Relaxed surfaces of Tl3TaS2 (P-6m2)

Miller indices refer to the conventional cell with roughly a = 3.4 Å, c = 14.7 Å. A slab's termination, or an adsorbate's site, needn't be the most stable one. Unless it was free, the lattice is the bulk crystal's, which may come from another functional.

A (0001) slab (2 S, 1 Ta and 3 Tl atoms), relaxed in r2SCAN+rVV10 with the first 2 atoms held:
6
Lattice="3.3488 0 0 -1.6744 2.9002 0 0 0 26.6952" pbc="T T F"
S 0 1.933 13.295
Ta 0 0 14.832
Tl 0 0 7.488
Tl 0 1.933 10.429
S 0 1.933 16.377
Tl 0 1.933 19.209

A (0001) slab (2 S, 1 Ta and 3 Tl atoms), relaxed in r2SCAN+rVV10 with the first atom held:
6
Lattice="3.3488 0 0 -1.6744 2.9002 0 0 0 26.7875" pbc="T T F"
Tl 0 1.933 13.4
S 0 1.933 7.425
Ta 0 0 8.953
S 0 1.933 10.499
Tl 0 0 16.389
Tl 0 1.933 19.265
